Relaxed structures from a DFT study of CCHNCC adsorbed on Ni(111)

They can include metastable forms and reference structures, such as a clean host or a free molecule. Learned potentials proposed many of the starting structures, and made any amorphous part.

A slab (C4HNNi64, net moment 37.6 μB), relaxed in rev-vdW-DF2 with the first 32 atoms held:
70
Lattice="9.8909 0 0 -4.9455 8.5658 0 0 0 22.5" pbc="T T F"
Ni 0 0 6
Ni 2.473 0 6
Ni 4.946 0 6
Ni 7.418 0 6
Ni -1.236 2.141 6
Ni 1.236 2.141 6
Ni 3.709 2.141 6
Ni 6.182 2.141 6
Ni -2.473 4.283 6
Ni 0 4.283 6
Ni 2.473 4.283 6
Ni 4.946 4.283 6
Ni -3.709 6.424 6
Ni -1.236 6.424 6
Ni 1.236 6.424 6
Ni 3.709 6.424 6
Ni 0 1.428 8.019
Ni 2.473 1.428 8.019
Ni 4.946 1.428 8.019
Ni 7.418 1.428 8.019
Ni -1.236 3.569 8.019
Ni 1.236 3.569 8.019
Ni 3.709 3.569 8.019
Ni 6.182 3.569 8.019
Ni -2.473 5.71 8.019
Ni 0 5.71 8.019
Ni 2.473 5.71 8.019
Ni 4.946 5.71 8.019
Ni -3.709 7.852 8.019
Ni -1.236 7.852 8.019
Ni 1.236 7.852 8.019
Ni 3.709 7.852 8.019
Ni 1.244 0.712 10.03
Ni 3.713 0.709 10.027
Ni 6.183 0.71 10.026
Ni 8.657 0.712 10.023
Ni 0.007 2.857 10.033
Ni 2.482 2.867 10.048
Ni 4.95 2.852 10.018
Ni 7.423 2.864 10.034
Ni -1.227 4.995 10.043
Ni 1.251 4.993 10.05
Ni 3.711 5 10.009
Ni 6.192 4.998 10.032
Ni -2.465 7.13 10.039
Ni -0.007 7.124 10.049
Ni 2.469 7.136 10.025
Ni 4.952 7.133 10.04
Ni -0.003 0.02 12.015
Ni 2.479 0.023 12.023
Ni 4.958 0.004 12.025
Ni 7.418 0.013 12.026
Ni -1.224 2.134 12.025
Ni 1.247 2.139 12.033
Ni 3.72 2.109 12.021
Ni 6.195 2.131 12.015
Ni 4.94 4.249 12.036
Ni 0.045 4.26 12.044
Ni 1.23 6.439 12.03
Ni -2.442 4.243 12.095
Ni -1.19 6.434 12.136
Ni 6.151 6.444 12.081
Ni 3.686 6.464 12.064
Ni 2.479 4.272 12.172
C 3.766 5.033 13.268
C -2.388 5.716 13.335
C 6.348 5.733 13.991
C 4.179 5.283 14.598
N 5.458 5.562 14.899
H 3.472 5.226 15.43

A slab (C4HNNi64, net moment 37.4 μB), relaxed in rev-vdW-DF2 with the first 32 atoms held:
70
Lattice="9.8909 0 0 -4.9455 8.5658 0 0 0 22.5" pbc="T T F"
Ni 0 0 6
Ni 2.473 0 6
Ni 4.946 0 6
Ni 7.418 0 6
Ni -1.236 2.141 6
Ni 1.236 2.141 6
Ni 3.709 2.141 6
Ni 6.182 2.141 6
Ni -2.473 4.283 6
Ni 0 4.283 6
Ni 2.473 4.283 6
Ni 4.946 4.283 6
Ni -3.709 6.424 6
Ni -1.236 6.424 6
Ni 1.236 6.424 6
Ni 3.709 6.424 6
Ni 0 1.428 8.019
Ni 2.473 1.428 8.019
Ni 4.946 1.428 8.019
Ni 7.418 1.428 8.019
Ni -1.236 3.569 8.019
Ni 1.236 3.569 8.019
Ni 3.709 3.569 8.019
Ni 6.182 3.569 8.019
Ni -2.473 5.71 8.019
Ni 0 5.71 8.019
Ni 2.473 5.71 8.019
Ni 4.946 5.71 8.019
Ni -3.709 7.852 8.019
Ni -1.236 7.852 8.019
Ni 1.236 7.852 8.019
Ni 3.709 7.852 8.019
Ni 1.246 0.71 10.021
Ni 3.712 0.711 10.021
Ni 6.17 0.711 10.005
Ni 8.679 0.71 10.005
Ni 7.424 2.841 10.031
Ni 0.01 2.858 10.032
Ni 2.479 2.868 10.023
Ni 4.949 2.858 10.033
Ni 1.24 5.011 10.047
Ni 3.719 5.011 10.047
Ni -2.466 7.123 10.034
Ni 0.01 7.121 10.046
Ni 2.479 7.139 10.015
Ni 4.947 7.119 10.046
Ni -1.245 4.977 10.062
Ni 6.203 4.977 10.061
Ni 7.431 0.07 11.976
Ni 1.28 2.133 12.023
Ni 3.685 2.136 12.022
Ni 0.046 4.3 12.035
Ni 2.483 4.266 12.031
Ni 4.919 4.301 12.033
Ni -3.693 6.399 12.039
Ni -1.234 6.399 12.04
Ni -4.87 8.549 12.008
Ni -2.463 8.545 12.029
Ni -0.056 8.55 12.007
Ni -1.12 2.112 12.056
Ni 6.087 2.111 12.06
Ni 7.429 4.238 12.212
Ni 1.247 6.444 12.154
Ni 3.716 6.445 12.155
C 7.431 2.724 13.268
C 2.481 7.291 13.275
C 7.421 1.407 13.644
C 2.47 7.869 14.581
N 7.416 0.622 14.733
H 2.46 7.252 15.486

A slab (C4HNNi64, net moment 37.4 μB), relaxed in rev-vdW-DF2 with the first 32 atoms held:
70
Lattice="9.8909 0 0 -4.9455 8.5658 0 0 0 22.5" pbc="T T F"
Ni 0 0 6
Ni 2.473 0 6
Ni 4.946 0 6
Ni 7.418 0 6
Ni -1.236 2.141 6
Ni 1.236 2.141 6
Ni 3.709 2.141 6
Ni 6.182 2.141 6
Ni -2.473 4.283 6
Ni 0 4.283 6
Ni 2.473 4.283 6
Ni 4.946 4.283 6
Ni -3.709 6.424 6
Ni -1.236 6.424 6
Ni 1.236 6.424 6
Ni 3.709 6.424 6
Ni 0 1.428 8.019
Ni 2.473 1.428 8.019
Ni 4.946 1.428 8.019
Ni 7.418 1.428 8.019
Ni -1.236 3.569 8.019
Ni 1.236 3.569 8.019
Ni 3.709 3.569 8.019
Ni 6.182 3.569 8.019
Ni -2.473 5.71 8.019
Ni 0 5.71 8.019
Ni 2.473 5.71 8.019
Ni 4.946 5.71 8.019
Ni -3.709 7.852 8.019
Ni -1.236 7.852 8.019
Ni 1.236 7.852 8.019
Ni 3.709 7.852 8.019
Ni 1.242 0.706 10.034
Ni 8.661 0.706 10.034
Ni 4.952 2.827 9.992
Ni 0.006 2.859 10.022
Ni 2.476 2.855 10.018
Ni 7.427 2.853 10.018
Ni -1.227 5.012 10.022
Ni 1.238 5.013 10.021
Ni 3.711 4.992 10.017
Ni 6.191 4.989 10.018
Ni 3.711 0.707 10.051
Ni 6.192 0.706 10.053
Ni -2.479 7.127 10.055
Ni 2.492 7.127 10.056
Ni 4.951 7.122 10.057
Ni 0.007 7.17 10.072
Ni 0.008 0.013 12.04
Ni -1.205 2.142 12.019
Ni 1.223 2.143 12.019
Ni 4.949 4.225 11.981
Ni -2.398 4.29 12.005
Ni 0.009 4.295 12.024
Ni 2.416 4.289 12.004
Ni -1.225 6.435 12.039
Ni 1.244 6.436 12.04
Ni -2.5 8.536 12.039
Ni 2.518 8.536 12.038
Ni 3.637 2.165 12.056
Ni 6.272 2.172 12.062
Ni 4.953 0.02 12.215
Ni 3.724 6.393 12.167
Ni 6.188 6.396 12.164
C 4.952 1.527 13.287
C 4.961 5.549 13.293
C 4.975 2.84 13.668
C 4.981 4.958 14.592
N 4.984 3.638 14.743
H 4.996 5.569 15.501

A slab (C4HNNi64, net moment 37.2 μB), relaxed in rev-vdW-DF2 with the first 32 atoms held:
70
Lattice="9.8909 0 0 -4.9455 8.5658 0 0 0 22.5" pbc="T T F"
Ni 0 0 6
Ni 2.473 0 6
Ni 4.946 0 6
Ni 7.418 0 6
Ni -1.236 2.141 6
Ni 1.236 2.141 6
Ni 3.709 2.141 6
Ni 6.182 2.141 6
Ni -2.473 4.283 6
Ni 0 4.283 6
Ni 2.473 4.283 6
Ni 4.946 4.283 6
Ni -3.709 6.424 6
Ni -1.236 6.424 6
Ni 1.236 6.424 6
Ni 3.709 6.424 6
Ni 0 1.428 8.019
Ni 2.473 1.428 8.019
Ni 4.946 1.428 8.019
Ni 7.418 1.428 8.019
Ni -1.236 3.569 8.019
Ni 1.236 3.569 8.019
Ni 3.709 3.569 8.019
Ni 6.182 3.569 8.019
Ni -2.473 5.71 8.019
Ni 0 5.71 8.019
Ni 2.473 5.71 8.019
Ni 4.946 5.71 8.019
Ni -3.709 7.852 8.019
Ni -1.236 7.852 8.019
Ni 1.236 7.852 8.019
Ni 3.709 7.852 8.019
Ni 1.237 0.712 10.018
Ni 3.713 0.714 10.031
Ni 8.659 0.709 10.028
Ni 0.016 2.858 10.004
Ni 2.492 2.862 10.036
Ni 7.421 2.853 10.027
Ni -1.235 4.99 10.019
Ni 1.256 5.001 10.036
Ni 6.174 4.99 10.027
Ni -2.474 7.133 10.026
Ni 0.007 7.133 10.032
Ni 4.939 7.127 10.028
Ni 6.193 0.715 10.051
Ni 4.967 2.847 10.054
Ni 3.696 4.983 10.062
Ni 2.48 7.153 10.055
Ni 1.293 2.1 12.041
Ni 3.752 2.125 12.033
Ni -1.162 2.179 11.999
Ni -2.487 4.322 12.01
Ni 0 4.341 12.038
Ni 4.93 4.276 12.04
Ni -1.245 6.427 12.023
Ni 3.703 6.405 12.041
Ni 6.176 6.414 12.029
Ni 1.248 6.46 12.035
Ni -4.912 8.526 12.011
Ni -2.466 8.547 12.021
Ni -0.021 8.547 12.031
Ni 6.187 2.139 12.152
Ni 2.436 4.258 12.242
Ni 2.479 8.563 12.153
C 7.51 1.474 13.348
C 1.054 3.454 13.286
C 8.535 2.068 13.97
C 0.577 3.19 14.592
N -0.567 2.528 14.868
H 1.151 3.533 15.459

A slab (C4HNNi64, net moment 37 μB), relaxed in rev-vdW-DF2 with the first 32 atoms held:
70
Lattice="9.8909 0 0 -4.9455 8.5658 0 0 0 22.5" pbc="T T F"
Ni 0 0 6
Ni 2.473 0 6
Ni 4.946 0 6
Ni 7.418 0 6
Ni -1.236 2.141 6
Ni 1.236 2.141 6
Ni 3.709 2.141 6
Ni 6.182 2.141 6
Ni -2.473 4.283 6
Ni 0 4.283 6
Ni 2.473 4.283 6
Ni 4.946 4.283 6
Ni -3.709 6.424 6
Ni -1.236 6.424 6
Ni 1.236 6.424 6
Ni 3.709 6.424 6
Ni 0 1.428 8.019
Ni 2.473 1.428 8.019
Ni 4.946 1.428 8.019
Ni 7.418 1.428 8.019
Ni -1.236 3.569 8.019
Ni 1.236 3.569 8.019
Ni 3.709 3.569 8.019
Ni 6.182 3.569 8.019
Ni -2.473 5.71 8.019
Ni 0 5.71 8.019
Ni 2.473 5.71 8.019
Ni 4.946 5.71 8.019
Ni -3.709 7.852 8.019
Ni -1.236 7.852 8.019
Ni 1.236 7.852 8.019
Ni 3.709 7.852 8.019
Ni 1.251 0.704 9.999
Ni 3.725 0.709 10.031
Ni 6.187 0.708 10.025
Ni 8.638 0.718 9.99
Ni 2.487 2.849 10.037
Ni -0.005 2.855 10.007
Ni 4.952 2.865 10.017
Ni 7.413 2.866 10.015
Ni -1.227 5.003 10.025
Ni 6.179 5.005 10.035
Ni 0.031 7.117 10.038
Ni 4.949 7.114 10.007
Ni 1.27 4.968 10.072
Ni 3.697 4.993 10.128
Ni -2.463 7.146 10.058
Ni 2.504 7.115 10.067
Ni 9.834 0.015 11.939
Ni 1.104 2.114 11.992
Ni 6.221 2.128 12.022
Ni 8.604 2.15 11.993
Ni -2.453 4.286 12.024
Ni -0.018 4.287 12.024
Ni 5.001 4.259 12.039
Ni -1.193 6.423 12.03
Ni 0.049 8.514 12.023
Ni 2.457 8.554 12.022
Ni 2.505 0.042 12.098
Ni 3.84 2.107 12.059
Ni -3.649 6.415 12.101
Ni 1.313 6.357 12.057
Ni 2.494 4.126 12.323
Ni 3.791 6.424 12.298
C 2.466 2.379 13.279
C 5.166 7.366 13.28
C 1.888 1.179 13.657
C -4.326 7.955 14.525
N 1.381 0.475 14.661
H 5.22 7.499 15.461
